Relaxed point defects in SrPdO3 (Cmcm)

Each is one defect in a periodic cell, named by the atoms that it adds and removes. Nearby atoms may have rearranged, and its site needn't be the most stable one. Unless it was free, the lattice is the bulk crystal's, which may come from another functional.

One O vacancy (O35Pd12Sr12, charge +2), loosely relaxed in r2SCAN:
59
Lattice="-9.5001 0 0 0 -10.2133 0 -4.75 -5.1066 7.5817" pbc="T T T"
Pd -4.748 -5.114 0.018
Pd -6.343 -0.005 0.003
Pd -3.154 -0.008 0.003
O -7.93 -8.966 0.311
O -4.747 -8.986 0.333
O -1.565 -8.969 0.311
O -9.498 -3.861 0.32
O -6.336 -3.854 0.336
O -3.163 -3.854 0.334
O -6.432 -10.911 1.891
O -3.075 -10.911 1.891
Sr -6.343 -7.67 1.894
Sr -3.164 -7.67 1.899
Sr -9.503 -7.622 1.893
O -7.908 -5.794 1.891
O -4.753 -5.792 1.89
O -1.595 -5.797 1.891
Sr -7.898 -2.667 1.894
Sr -1.607 -2.666 1.894
Sr -4.754 -2.517 1.895
O -11.071 -8.967 3.477
O -7.935 -8.965 3.477
O -4.751 -8.981 3.454
O -9.501 -3.857 3.467
O -6.337 -3.852 3.457
O -3.168 -3.851 3.453
Pd -6.343 -10.217 3.786
Pd -3.157 -10.22 3.786
Pd -11.084 -5.111 3.792
Pd -7.915 -5.115 3.794
Pd -4.749 -5.119 3.769
Pd -9.502 -10.177 3.932
O -11.042 -11.465 4.085
O -7.95 -11.462 4.086
O -4.748 -11.465 4.094
O -9.499 -6.362 4.123
O -6.318 -6.359 4.116
O -3.175 -6.357 4.118
O -4.74 -4.356 5.6
Sr -9.492 -12.817 5.699
Sr -12.643 -12.721 5.675
Sr -6.346 -12.721 5.676
O -12.637 -9.53 5.682
O -6.355 -9.53 5.681
Sr -4.746 -7.71 5.668
Sr -11.1 -7.612 5.693
Sr -7.895 -7.612 5.693
O -11.105 -4.424 5.694
O -7.885 -4.425 5.695
O -9.501 -9.459 5.772
O -4.749 -11.466 7.243
O -11.069 -11.462 7.252
O -7.929 -11.462 7.253
O -12.704 -6.356 7.286
O -9.5 -6.36 7.275
O -6.294 -6.356 7.284
Pd -4.746 -5.073 7.435
Pd -12.663 -10.221 7.577
Pd -6.335 -10.22 7.579

One Pd vacancy (O36Pd11Sr12, charge -4), loosely relaxed in r2SCAN:
59
Lattice="-9.5001 0 0 0 -10.2133 0 -4.75 -5.1066 7.5817" pbc="T T T"
Pd -6.28 -10.208 0.001
Pd -7.932 -5.104 0
Pd -4.749 -5.105 0
Pd -1.566 -5.106 0.001
Pd -3.218 -0.001 0.001
O -4.749 -8.87 0.329
O -7.629 -8.807 0.278
O -1.867 -8.815 0.286
O -6.343 -3.872 0.355
O -3.151 -3.873 0.352
O -9.499 -3.833 0.374
Sr -9.499 -8.242 1.573
O -4.748 -5.846 1.832
Sr -4.749 -2.544 1.85
O -6.273 -10.875 1.931
O -3.224 -10.872 1.933
Sr -6.326 -7.663 1.921
Sr -3.174 -7.668 1.919
O -7.975 -5.89 1.861
O -1.52 -5.895 1.859
Sr -7.931 -2.424 1.875
Sr -1.569 -2.423 1.879
O -9.502 -10.814 2.019
O -9.501 -3.847 3.413
O -6.357 -3.83 3.39
O -3.141 -3.831 3.386
O -11.083 -8.984 3.495
O -7.923 -8.985 3.491
O -4.753 -8.938 3.517
Pd -11.059 -5.125 3.722
Pd -7.937 -5.123 3.726
Pd -4.747 -5.067 3.702
Pd -9.501 -10.251 3.879
Pd -6.311 -10.194 3.855
Pd -3.189 -10.193 3.86
O -9.494 -6.38 4.065
O -6.326 -6.333 4.091
O -3.165 -6.334 4.087
O -11.107 -11.487 4.197
O -7.891 -11.489 4.192
O -4.748 -11.471 4.169
O -4.746 -4.505 5.562
O -11.024 -4.448 5.649
Sr -12.68 -12.895 5.703
Sr -6.317 -12.894 5.708
Sr -9.499 -12.775 5.733
O -12.728 -9.424 5.723
O -6.274 -9.43 5.721
Sr -11.073 -7.652 5.663
Sr -7.922 -7.656 5.661
O -7.975 -4.445 5.651
O -9.499 -9.473 5.75
Sr -4.749 -7.078 6.009
O -4.748 -11.484 7.209
O -11.096 -11.445 7.23
O -7.904 -11.445 7.227
O -12.38 -6.503 7.295
O -6.619 -6.51 7.303
O -9.499 -6.447 7.253

One Pd vacancy (O36Pd11Sr12, charge -3, atomic moments summing to 0.9 μB), loosely relaxed in r2SCAN:
59
Lattice="-9.5001 0 0 0 -10.2133 0 -4.75 -5.1066 7.5817" pbc="T T T"
Pd -7.93 -5.107 0.001
Pd -4.749 -5.106 0
Pd -3.208 -0.001 0.002
O -4.75 -8.884 0.327
O -7.635 -8.813 0.275
O -1.859 -8.821 0.287
O -6.341 -3.871 0.348
O -3.153 -3.868 0.345
O -9.499 -3.837 0.37
Sr -9.498 -8.178 1.592
O -4.754 -5.812 1.839
O -6.292 -10.869 1.931
O -3.207 -10.869 1.934
Sr -6.323 -7.668 1.923
Sr -3.177 -7.667 1.918
O -7.962 -5.88 1.861
O -1.532 -5.882 1.858
Sr -4.75 -2.532 1.855
Sr -7.927 -2.447 1.877
Sr -1.57 -2.444 1.883
O -9.499 -10.779 2.014
O -9.5 -3.85 3.418
O -6.352 -3.83 3.4
O -3.144 -3.833 3.396
O -11.083 -8.981 3.497
O -7.925 -8.983 3.492
O -4.754 -8.938 3.521
Pd -11.059 -5.127 3.725
Pd -7.935 -5.124 3.729
Pd -4.745 -5.07 3.712
Pd -9.503 -10.248 3.87
Pd -6.313 -10.194 3.854
Pd -3.189 -10.193 3.857
O -9.494 -6.38 4.061
O -6.323 -6.336 4.09
O -3.165 -6.338 4.085
O -11.104 -11.486 4.186
O -7.896 -11.488 4.182
O -4.748 -11.469 4.164
O -4.749 -4.538 5.567
O -11.041 -4.449 5.648
Sr -12.679 -12.875 5.699
Sr -6.32 -12.872 5.705
Sr -9.498 -12.786 5.727
O -9.494 -9.507 5.742
O -12.716 -9.435 5.724
O -6.286 -9.438 5.721
Sr -11.071 -7.651 5.664
Sr -7.925 -7.649 5.659
O -7.956 -4.448 5.651
Sr -4.75 -7.139 5.99
O -11.094 -11.451 7.237
O -4.749 -11.482 7.212
O -7.907 -11.447 7.234
O -12.389 -6.497 7.295
O -6.613 -6.505 7.307
O -9.498 -6.434 7.255
Pd -11.04 -15.317 7.58
Pd -6.317 -10.212 7.581

One interstitial Sr atom (O36Pd12Sr13, charge +2), loosely relaxed in r2SCAN:
61
Lattice="-9.5001 0 0 0 -10.2133 0 -4.75 -5.1066 7.5817" pbc="T T T"
Pd -3.166 -0.01 0.008
Pd -0.03 -0.01 0.01
O -9.57 -3.76 0.217
O -3.121 -3.756 0.21
O -7.947 -8.999 0.298
O -4.749 -8.995 0.298
O -1.598 -8.957 0.349
O -6.345 -3.786 0.299
O -9.543 -10.914 1.89
O -6.351 -10.877 1.888
O -3.161 -10.912 1.89
Sr -6.355 -8.318 1.892
Sr -9.539 -7.666 1.893
Sr -3.168 -7.657 1.892
O -1.598 -5.767 1.889
Sr -6.34 -5.585 1.897
O -8.533 -5.474 1.889
O -4.147 -5.439 1.886
Sr -1.602 -2.558 1.898
Sr -7.962 -2.484 1.893
Sr -4.738 -2.486 1.894
O -11.104 -8.955 3.438
O -7.95 -8.997 3.486
O -4.752 -8.995 3.487
O -6.352 -3.78 3.492
O -9.572 -3.76 3.567
O -3.124 -3.756 3.577
Pd -9.53 -10.223 3.776
Pd -3.168 -10.225 3.775
Pd -11.096 -5.066 3.799
Pd -6.348 -10.269 3.868
Pd -8.051 -5.015 3.906
Pd -4.64 -5.011 3.911
O -11.097 -11.46 4.116
O -7.951 -11.481 4.137
O -4.744 -11.483 4.139
O -6.341 -6.311 4.128
O -9.544 -6.321 4.154
O -3.144 -6.32 4.155
O -12.66 -9.473 5.615
O -9.52 -9.469 5.611
Sr -7.913 -7.61 5.638
Sr -4.772 -7.611 5.641
Sr -12.666 -12.715 5.729
Sr -9.526 -12.718 5.726
Sr -6.347 -12.74 5.701
O -6.341 -9.505 5.687
Sr -11.094 -7.64 5.672
O -11.096 -4.397 5.682
O -7.918 -4.362 5.756
O -4.784 -4.362 5.761
O -11.098 -11.419 7.242
O -7.898 -11.423 7.211
O -4.799 -11.425 7.213
O -12.702 -6.374 7.226
O -9.493 -6.373 7.227
O -6.347 -6.353 7.253
Pd -12.803 -10.122 7.465
Pd -9.391 -10.118 7.461
Pd -11.097 -5.162 7.497
Pd -6.347 -10.17 7.568

One interstitial Sr atom (O36Pd12Sr13, charge +1, atomic moments summing to 0.9 μB), loosely relaxed in r2SCAN:
61
Lattice="-9.5001 0 0 0 -10.2133 0 -4.75 -5.1066 7.5817" pbc="T T T"
Pd -3.168 -0.006 0.008
Pd -0.026 -0.008 0.008
O -9.605 -3.737 0.224
O -3.086 -3.731 0.22
O -7.943 -8.995 0.302
O -4.749 -8.993 0.304
O -1.595 -8.957 0.346
O -6.337 -3.772 0.304
O -9.536 -10.909 1.889
O -6.351 -10.883 1.887
O -3.164 -10.907 1.89
Sr -6.35 -8.299 1.891
Sr -9.541 -7.656 1.89
Sr -3.16 -7.651 1.89
O -1.598 -5.769 1.891
Sr -6.342 -5.554 1.886
O -8.542 -5.471 1.888
O -4.146 -5.454 1.886
Sr -7.969 -2.498 1.888
Sr -4.729 -2.497 1.889
Sr -1.6 -2.549 1.898
O -11.102 -8.952 3.441
O -7.948 -8.991 3.48
O -4.753 -8.992 3.482
O -6.356 -3.773 3.487
O -9.595 -3.741 3.566
O -3.103 -3.74 3.572
Pd -9.527 -10.22 3.778
Pd -3.17 -10.22 3.778
Pd -11.097 -5.068 3.799
Pd -6.348 -10.265 3.863
Pd -8.066 -5.017 3.9
Pd -4.626 -5.015 3.902
O -11.097 -11.453 4.122
O -7.947 -11.48 4.134
O -4.745 -11.483 4.137
O -6.338 -6.329 4.11
O -9.566 -6.342 4.156
O -3.122 -6.345 4.155
O -12.671 -9.477 5.621
O -9.506 -9.474 5.619
Sr -7.913 -7.605 5.64
Sr -4.772 -7.609 5.641
Sr -6.349 -12.755 5.69
Sr -12.67 -12.708 5.737
Sr -9.527 -12.707 5.734
O -6.343 -9.505 5.686
Sr -11.093 -7.66 5.685
O -11.097 -4.394 5.685
O -7.928 -4.367 5.751
O -4.775 -4.368 5.755
O -7.868 -11.456 7.211
O -4.837 -11.464 7.215
O -12.699 -6.374 7.225
O -9.497 -6.373 7.228
O -6.347 -6.344 7.248
O -11.102 -11.438 7.257
Pd -12.827 -10.126 7.468
Pd -9.369 -10.12 7.466
Pd -11.097 -5.159 7.502
Pd -6.348 -10.174 7.57

One interstitial Pd atom (O36Pd13Sr12, charge +4), relaxed in r2SCAN:
61
Lattice="-9.5001 0 0 0 -10.2133 0 -4.75 -5.1066 7.5817" pbc="T T T"
O -7.912 -1.241 0.051
O -4.689 -8.903 0.192
O -1.644 -8.906 0.193
O -9.515 -3.922 0.289
O -6.314 -3.921 0.29
O -3.164 -3.874 0.305
O -7.917 -9.033 0.432
O -3.168 -10.882 1.877
O -9.849 -10.606 1.879
O -5.979 -10.596 1.879
Pd -7.914 -10.421 1.881
Sr -3.171 -7.66 1.888
Sr -9.559 -7.555 1.882
Sr -6.281 -7.556 1.881
O -7.92 -5.806 1.877
O -4.702 -5.796 1.876
O -1.644 -5.796 1.877
Sr -7.921 -3.093 1.878
Sr -4.746 -2.599 1.881
Sr -1.597 -2.602 1.882
O -7.917 -9.028 3.334
O -9.519 -3.919 3.47
O -6.32 -3.918 3.472
O -3.172 -3.871 3.454
O -11.144 -8.904 3.568
O -4.69 -8.904 3.573
O -7.915 -11.452 3.705
Pd -3.165 -10.197 3.798
Pd -7.918 -5.178 3.827
Pd -11.096 -5.144 3.78
Pd -4.738 -5.146 3.778
Pd -9.663 -10.165 3.887
Pd -6.167 -10.164 3.887
O -11.121 -11.455 4.119
O -4.704 -11.454 4.122
O -9.517 -6.404 4.131
O -6.318 -6.407 4.131
O -3.165 -6.381 4.157
Sr -9.477 -12.768 5.605
Sr -6.337 -12.77 5.606
O -11.115 -4.409 5.638
O -4.688 -4.419 5.639
Sr -12.659 -12.752 5.668
O -12.667 -9.537 5.684
O -9.466 -9.516 5.708
O -6.383 -9.521 5.709
Sr -11.102 -7.661 5.739
Sr -4.736 -7.659 5.738
Sr -7.919 -7.641 5.674
O -7.907 -4.431 5.663
O -11.065 -11.512 7.209
O -7.913 -11.488 7.187
O -4.763 -11.513 7.21
O -9.462 -6.344 7.219
O -6.378 -6.347 7.221
Pd -12.664 -10.285 7.515
Pd -10.919 -5.057 7.458
Pd -7.919 -5.088 7.546
Pd -4.918 -5.059 7.459
Pd -9.484 -10.252 7.56
Pd -6.343 -10.252 7.562

One interstitial Pd atom (O36Pd13Sr12, charge +3, atomic moments summing to 0.9 μB), relaxed in r2SCAN:
61
Lattice="-9.5001 0 0 0 -10.2133 0 -4.75 -5.1066 7.5817" pbc="T T T"
O -4.699 -8.906 0.209
O -1.633 -8.907 0.207
O -9.517 -3.92 0.294
O -6.314 -3.918 0.294
O -3.163 -3.876 0.322
O -7.915 -8.987 0.35
O -3.168 -10.883 1.877
O -9.839 -10.632 1.878
O -5.993 -10.632 1.876
Pd -7.916 -10.546 1.884
Sr -3.17 -7.67 1.885
Sr -9.534 -7.605 1.883
Sr -6.306 -7.605 1.883
O -7.92 -5.813 1.876
O -4.722 -5.819 1.877
O -1.618 -5.82 1.877
Sr -7.92 -3.102 1.875
Sr -4.745 -2.581 1.88
Sr -1.595 -2.58 1.882
O -7.918 -8.96 3.439
O -3.17 -3.87 3.439
O -9.519 -3.914 3.464
O -6.32 -3.912 3.466
O -11.136 -8.902 3.553
O -4.701 -8.903 3.556
Pd -3.166 -10.193 3.797
Pd -7.917 -5.176 3.825
Pd -11.095 -5.143 3.769
Pd -4.738 -5.143 3.767
O -7.914 -11.451 3.864
Pd -9.63 -10.15 3.895
Pd -6.202 -10.151 3.894
O -11.112 -11.446 4.125
O -4.714 -11.447 4.126
O -9.516 -6.4 4.124
O -6.315 -6.401 4.124
O -3.165 -6.378 4.138
Sr -9.48 -12.761 5.615
Sr -6.339 -12.76 5.614
O -11.106 -4.398 5.624
O -4.705 -4.403 5.623
Sr -12.66 -12.752 5.666
O -12.667 -9.532 5.683
O -9.474 -9.504 5.725
O -6.367 -9.507 5.726
Sr -11.097 -7.652 5.73
Sr -4.736 -7.65 5.728
Sr -7.916 -7.64 5.681
O -7.909 -4.425 5.663
O -11.064 -11.509 7.216
O -7.915 -11.488 7.203
O -4.764 -11.51 7.216
O -9.469 -6.338 7.213
O -6.368 -6.34 7.215
Pd -12.665 -10.285 7.516
O -12.667 -6.353 7.46
Pd -10.952 -5.05 7.452
Pd -7.917 -5.085 7.546
Pd -4.882 -5.052 7.451
Pd -9.485 -10.252 7.572
Pd -6.344 -10.254 7.573

O in place of one Sr atom (O37Pd12Sr11, charge -2), loosely relaxed in r2SCAN:
60
Lattice="-9.5001 0 0 0 -10.2133 0 -4.75 -5.1066 7.5817" pbc="T T T"
Pd -4.726 -5.135 0.019
Pd -9.5 -0.025 0.019
Pd -6.335 -0.038 0.006
O -7.912 -9.021 0.301
O -4.758 -8.996 0.338
O -1.607 -9.047 0.301
O -3.148 -3.878 0.348
O -9.482 -3.797 0.287
O -6.288 -3.847 0.333
O -9.493 -10.969 1.895
O -6.34 -10.964 1.894
O -3.161 -10.963 1.893
Sr -3.09 -7.8 1.897
Sr -6.665 -7.621 1.896
O -10.301 -7.024 1.895
O -4.754 -5.887 1.893
O -1.555 -5.852 1.891
O -8.058 -5.67 1.891
Sr -7.904 -2.591 1.896
Sr -4.742 -2.577 1.896
Sr -1.58 -2.568 1.896
O -11.117 -9.048 3.497
O -7.917 -9.017 3.493
O -4.764 -8.994 3.454
O -3.153 -3.874 3.451
O -9.485 -3.798 3.502
O -6.292 -3.847 3.461
Pd -6.337 -10.251 3.784
Pd -3.172 -10.265 3.804
Pd -9.502 -10.237 3.773
Pd -11.03 -5.095 3.844
Pd -7.903 -5.068 3.805
Pd -4.727 -5.134 3.773
O -11.082 -11.521 4.131
O -7.905 -11.513 4.125
O -4.769 -11.536 4.112
O -6.34 -6.363 4.108
O -3.127 -6.382 4.113
O -9.454 -6.27 4.246
O -6.332 -9.495 5.648
Sr -11.051 -7.677 5.641
Sr -4.736 -7.642 5.648
Sr -12.673 -12.778 5.705
Sr -6.3 -12.782 5.732
Sr -9.483 -12.748 5.723
O -12.652 -9.506 5.665
O -9.483 -9.545 5.695
Sr -7.925 -7.666 5.668
O -11.07 -4.391 5.728
O -7.898 -4.401 5.713
O -4.732 -4.44 5.686
O -4.704 -11.371 7.117
O -12.656 -6.404 7.247
O -6.332 -6.412 7.243
O -11.092 -11.467 7.261
O -7.88 -11.487 7.259
O -9.516 -6.429 7.26
Pd -6.277 -10.203 7.526
Pd -12.652 -10.173 7.566
Pd -7.921 -5.157 7.571

O in place of one Sr atom (O37Pd12Sr11, charge -1, atomic moments summing to 0.9 μB), loosely relaxed in r2SCAN:
60
Lattice="-9.5001 0 0 0 -10.2133 0 -4.75 -5.1066 7.5817" pbc="T T T"
Pd -4.742 -5.152 0.02
Pd -9.504 -0.02 0.019
Pd -6.342 -0.03 0.007
O -7.92 -9.014 0.296
O -4.762 -8.981 0.338
O -1.603 -9.026 0.296
O -6.307 -3.883 0.35
O -9.502 -3.827 0.284
O -3.159 -3.899 0.353
O -9.499 -10.953 1.893
O -6.352 -10.941 1.893
O -3.171 -10.936 1.893
Sr -3.073 -7.784 1.894
Sr -6.591 -7.666 1.897
O -10.123 -6.897 1.897
O -4.725 -5.905 1.893
O -1.387 -5.796 1.891
O -8.027 -5.747 1.891
Sr -7.918 -2.592 1.895
Sr -4.751 -2.576 1.897
Sr -1.591 -2.553 1.895
O -6.312 -3.88 3.445
O -3.163 -3.894 3.444
O -11.108 -9.023 3.497
O -7.925 -9.009 3.5
O -4.766 -8.975 3.454
O -9.506 -3.825 3.506
Pd -9.504 -10.232 3.773
Pd -6.342 -10.243 3.782
Pd -3.174 -10.246 3.8
Pd -4.743 -5.151 3.773
Pd -7.928 -5.096 3.814
Pd -11.051 -5.103 3.881
O -11.093 -11.508 4.12
O -7.905 -11.507 4.116
O -4.763 -11.523 4.095
O -6.354 -6.373 4.113
O -3.119 -6.39 4.113
O -9.477 -6.272 4.295
Sr -12.684 -12.774 5.691
Sr -6.306 -12.811 5.693
Sr -9.489 -12.734 5.713
O -9.483 -9.551 5.703
O -12.664 -9.508 5.678
O -6.341 -9.496 5.668
Sr -11.055 -7.704 5.681
Sr -7.935 -7.664 5.683
Sr -4.74 -7.628 5.66
O -11.083 -4.393 5.71
O -7.914 -4.404 5.701
O -4.733 -4.445 5.68
O -4.732 -11.373 7.071
O -11.108 -11.478 7.257
O -7.873 -11.494 7.257
O -12.658 -6.399 7.256
O -9.515 -6.416 7.276
O -6.346 -6.4 7.251
Pd -6.301 -10.209 7.49
Pd -12.678 -10.201 7.558
Pd -7.924 -5.142 7.573

O in place of one Pd atom (O37Pd11Sr12, charge -2), loosely relaxed in r2SCAN:
60
Lattice="-9.5001 0 0 0 -10.2133 0 -4.75 -5.1066 7.5817" pbc="T T T"
Pd -6.296 -0.019 0.014
Pd -3.206 -0.021 0.016
O -7.702 -8.91 0.344
O -4.751 -8.883 0.331
O -1.805 -8.91 0.348
O -6.308 -3.904 0.3
O -3.192 -3.899 0.293
O -9.5 -3.831 0.331
O -9.501 -9.995 0.876
Sr -9.504 -7.685 1.774
O -4.75 -5.832 1.799
O -1.594 -5.813 1.849
Sr -4.752 -2.541 1.841
O -9.501 -10.879 1.897
O -6.329 -10.912 1.924
O -3.173 -10.913 1.926
Sr -6.312 -7.668 1.914
Sr -3.195 -7.667 1.914
O -7.913 -5.816 1.851
Sr -7.884 -2.597 1.854
Sr -1.618 -2.597 1.861
O -11.078 -8.967 3.444
O -7.931 -8.966 3.445
O -9.501 -3.842 3.425
O -6.349 -3.829 3.412
O -3.154 -3.828 3.409
O -4.755 -8.955 3.493
Pd -11.077 -5.111 3.749
Pd -4.748 -5.066 3.699
Pd -9.502 -10.223 3.822
Pd -6.319 -10.2 3.823
Pd -3.185 -10.198 3.824
Pd -7.922 -5.111 3.751
O -9.496 -6.372 4.049
O -11.084 -11.485 4.124
O -7.913 -11.485 4.123
O -4.748 -11.471 4.142
O -6.323 -6.332 4.086
O -3.169 -6.33 4.084
Sr -11.078 -7.66 5.635
Sr -7.924 -7.664 5.636
O -4.745 -4.529 5.568
Sr -12.691 -12.9 5.702
Sr -6.305 -12.9 5.703
Sr -9.498 -12.787 5.694
O -9.505 -9.52 5.667
O -12.728 -9.432 5.685
O -6.275 -9.431 5.683
O -11.039 -4.451 5.668
O -7.956 -4.453 5.669
Sr -4.751 -7.078 6.013
O -11.122 -11.485 7.198
O -7.882 -11.477 7.189
O -4.753 -11.461 7.19
O -9.502 -6.41 7.245
O -12.346 -6.547 7.323
O -6.658 -6.55 7.332
Pd -9.501 -10.263 7.536
Pd -12.673 -10.202 7.53
Pd -6.329 -10.201 7.527

O in place of one Pd atom (O37Pd11Sr12, charge -4), loosely relaxed in r2SCAN:
60
Lattice="-9.5001 0 0 0 -10.2133 0 -4.75 -5.1066 7.5817" pbc="T T T"
Pd -6.283 -10.2 0.005
Pd -3.232 -10.2 0.002
O -4.757 -8.849 0.321
O -1.91 -8.753 0.278
O -7.603 -8.747 0.271
O -6.333 -3.879 0.307
O -3.163 -3.881 0.314
O -9.501 -3.816 0.337
O -9.51 -10.26 0.948
Sr -9.503 -7.902 1.633
O -1.553 -5.853 1.838
O -7.955 -5.847 1.842
O -4.749 -5.826 1.811
Sr -4.748 -2.524 1.829
O -6.32 -10.897 1.92
O -3.183 -10.889 1.917
Sr -6.313 -7.655 1.922
Sr -3.195 -7.661 1.926
Sr -7.862 -2.612 1.857
Sr -1.626 -2.574 1.851
O -9.459 -11.063 2.078
O -11.085 -8.983 3.446
O -7.913 -8.976 3.448
O -9.508 -3.842 3.406
O -6.35 -3.832 3.39
O -3.137 -3.825 3.382
O -4.761 -8.95 3.473
Pd -11.066 -5.123 3.728
Pd -7.938 -5.127 3.734
Pd -4.744 -5.066 3.692
Pd -6.313 -10.204 3.826
Pd -3.193 -10.203 3.827
Pd -9.497 -10.242 3.866
O -9.507 -6.404 4.033
O -4.755 -11.489 4.135
O -6.333 -6.335 4.093
O -3.156 -6.335 4.094
O -11.114 -11.502 4.164
O -7.877 -11.504 4.176
Sr -11.086 -7.658 5.622
Sr -7.926 -7.668 5.625
O -4.741 -4.493 5.551
O -11.026 -4.446 5.648
O -7.976 -4.445 5.646
Sr -12.681 -12.885 5.683
Sr -6.317 -12.89 5.691
Sr -9.5 -12.775 5.71
O -9.509 -9.482 5.708
O -12.733 -9.428 5.685
O -6.273 -9.428 5.686
Sr -4.753 -6.924 6.104
O -11.109 -11.453 7.209
O -4.752 -11.467 7.171
O -7.896 -11.45 7.205
O -9.505 -6.429 7.245
O -12.3 -6.558 7.32
O -6.711 -6.552 7.309
Pd -12.681 -10.203 7.532
Pd -6.323 -10.202 7.534
Pd -9.501 -10.225 7.551

O in place of one Pd atom (O37Pd11Sr12, charge -3, atomic moments summing to 0.9 μB), loosely relaxed in r2SCAN:
60
Lattice="-9.5001 0 0 0 -10.2133 0 -4.75 -5.1066 7.5817" pbc="T T T"
Pd -6.286 -10.21 0.009
Pd -3.22 -10.209 0.01
O -4.753 -8.859 0.326
O -7.641 -8.793 0.296
O -1.87 -8.791 0.3
O -6.32 -3.889 0.306
O -3.181 -3.886 0.305
O -9.5 -3.822 0.338
O -9.512 -10.222 0.927
Sr -9.504 -7.826 1.66
O -7.94 -5.839 1.841
O -4.752 -5.825 1.798
O -1.565 -5.84 1.839
Sr -4.751 -2.519 1.832
O -6.33 -10.898 1.925
O -3.17 -10.896 1.926
Sr -6.314 -7.663 1.912
Sr -3.196 -7.663 1.913
Sr -7.861 -2.614 1.853
Sr -1.635 -2.605 1.855
O -9.488 -11.022 2.019
O -11.071 -8.98 3.447
O -7.938 -8.979 3.449
O -9.501 -3.85 3.412
O -6.346 -3.835 3.402
O -3.155 -3.833 3.397
O -4.754 -8.959 3.486
Pd -11.071 -5.122 3.732
Pd -7.928 -5.124 3.735
Pd -4.748 -5.067 3.693
Pd -6.318 -10.197 3.828
Pd -3.184 -10.198 3.829
Pd -9.502 -10.239 3.862
O -9.497 -6.385 4.029
O -4.748 -11.47 4.141
O -6.321 -6.333 4.087
O -3.17 -6.331 4.086
O -11.094 -11.493 4.156
O -7.901 -11.493 4.157
Sr -11.083 -7.644 5.633
Sr -7.92 -7.648 5.637
O -4.744 -4.513 5.559
Sr -12.684 -12.895 5.702
Sr -6.313 -12.896 5.705
Sr -9.497 -12.793 5.712
O -9.504 -9.481 5.687
O -12.727 -9.418 5.687
O -6.277 -9.421 5.686
O -11.033 -4.455 5.651
O -7.965 -4.456 5.651
Sr -4.752 -7.002 6.069
O -11.105 -11.449 7.194
O -7.898 -11.443 7.19
O -4.753 -11.449 7.169
O -9.502 -6.432 7.246
O -12.328 -6.547 7.328
O -6.677 -6.544 7.332
Pd -12.675 -10.197 7.53
Pd -9.502 -10.233 7.539
Pd -6.328 -10.194 7.53

Sr in place of one O atom (O35Pd12Sr13, charge +2, atomic moments summing to 1.8 μB), loosely relaxed in r2SCAN:
60
Lattice="-9.5001 0 0 0 -10.2133 0 -4.75 -5.1066 7.5817" pbc="T T T"
Pd -6.311 -0.008 0.009
Pd -4.787 -5.093 0.076
O -4.748 -8.971 0.318
O -7.879 -8.946 0.278
O -1.571 -8.904 0.287
O -9.513 -3.869 0.299
O -3.19 -3.883 0.341
O -6.371 -3.85 0.39
O -6.446 -10.909 1.892
O -3.179 -10.921 1.894
Sr -10.459 -10.531 1.904
Sr -6.352 -7.687 1.898
Sr -3.18 -7.622 1.889
Sr -9.481 -7.482 1.897
O -4.777 -5.894 1.891
O -7.895 -5.763 1.893
O -1.613 -5.747 1.889
Sr -1.672 -3.052 1.891
Sr -7.909 -2.687 1.894
Sr -4.782 -2.508 1.898
O -3.193 -3.878 3.447
O -6.374 -3.846 3.402
O -4.753 -8.967 3.472
O -11.087 -8.899 3.51
O -7.883 -8.941 3.515
O -9.516 -3.866 3.49
Pd -4.784 -5.095 3.71
Pd -6.313 -10.219 3.781
Pd -3.185 -10.199 3.849
Pd -11.106 -5.134 3.846
Pd -7.92 -5.107 3.798
O -11.024 -11.459 4.124
O -7.895 -11.495 4.073
O -4.741 -11.464 4.11
O -9.501 -6.359 4.15
O -6.339 -6.34 4.109
O -3.214 -6.341 4.136
Pd -9.355 -10.152 4.151
O -4.809 -4.216 5.42
Sr -9.519 -12.805 5.713
Sr -12.646 -12.706 5.657
Sr -6.369 -12.697 5.668
O -12.658 -9.504 5.703
O -6.374 -9.533 5.668
Sr -4.771 -7.691 5.658
Sr -11.126 -7.587 5.702
Sr -7.894 -7.592 5.715
O -11.127 -4.43 5.707
O -7.9 -4.399 5.676
O -9.556 -9.307 5.957
O -4.752 -11.466 7.22
O -7.968 -11.447 7.228
Pd -4.604 -5.047 7.234
O -11.092 -11.447 7.263
O -12.646 -6.39 7.295
O -9.49 -6.356 7.263
O -6.277 -6.353 7.258
Pd -6.357 -10.243 7.522
Pd -7.93 -5.094 7.529
Pd -12.671 -10.215 7.573

Sr in place of one O atom (O35Pd12Sr13, charge +4), loosely relaxed in r2SCAN:
60
Lattice="-9.5001 0 0 0 -10.2133 0 -4.75 -5.1066 7.5817" pbc="T T T"
Pd -6.287 -0.024 0.015
Pd -4.755 -5.132 0.056
O -7.878 -8.982 0.287
O -4.72 -9.009 0.331
O -1.495 -8.95 0.257
O -9.49 -3.896 0.288
O -3.174 -3.905 0.304
O -6.332 -3.875 0.375
O -6.451 -10.933 1.891
O -3.099 -10.94 1.894
Sr -10.388 -10.574 1.903
Sr -6.33 -7.691 1.895
Sr -3.152 -7.641 1.896
Sr -9.459 -7.456 1.895
O -7.856 -5.764 1.892
O -4.752 -5.848 1.888
O -1.619 -5.753 1.887
Sr -1.664 -3.092 1.886
Sr -7.874 -2.758 1.892
Sr -4.75 -2.512 1.899
O -6.338 -3.871 3.425
O -7.873 -8.973 3.506
O -4.721 -9.004 3.455
O -11.009 -8.939 3.529
O -9.496 -3.891 3.498
O -3.18 -3.902 3.47
Pd -4.758 -5.137 3.73
Pd -6.282 -10.235 3.774
Pd -3.141 -10.217 3.847
Pd -7.896 -5.128 3.803
Pd -11.084 -5.155 3.851
O -7.904 -11.458 4.099
O -4.709 -11.466 4.102
O -10.972 -11.444 4.149
O -6.315 -6.37 4.106
O -3.197 -6.371 4.141
Pd -9.323 -10.134 4.212
O -9.48 -6.372 4.154
O -4.796 -4.26 5.439
Sr -4.765 -7.758 5.647
Sr -9.502 -12.871 5.721
Sr -12.614 -12.696 5.657
Sr -6.352 -12.691 5.662
O -6.398 -9.561 5.659
O -12.629 -9.526 5.697
Sr -11.122 -7.573 5.705
Sr -7.882 -7.59 5.716
O -11.138 -4.457 5.714
O -7.853 -4.425 5.682
O -9.606 -9.369 5.933
O -7.949 -11.476 7.222
O -4.725 -11.479 7.214
O -6.236 -6.345 7.23
Pd -4.587 -5.035 7.167
O -11.062 -11.478 7.27
O -12.665 -6.356 7.268
O -9.465 -6.361 7.271
Pd -6.33 -10.264 7.513
Pd -7.892 -5.115 7.53
Pd -12.642 -10.235 7.565
